Relaxed crystal structures

Ca2VO4 (Pbam), relaxed in r2SCAN+U:
{"group": "Pbam", "cell": {"a": 5.657, "b": 9.229, "c": 3.188}, "sites": [["Ca", "4g", 0.0807, 0.3203, 0], ["V", "2b", 0, 0, 0.5], ["O", "4g", 0.2173, 0.0499, 0], ["O", "4h", 0.1223, 0.8149, 0.5]]}
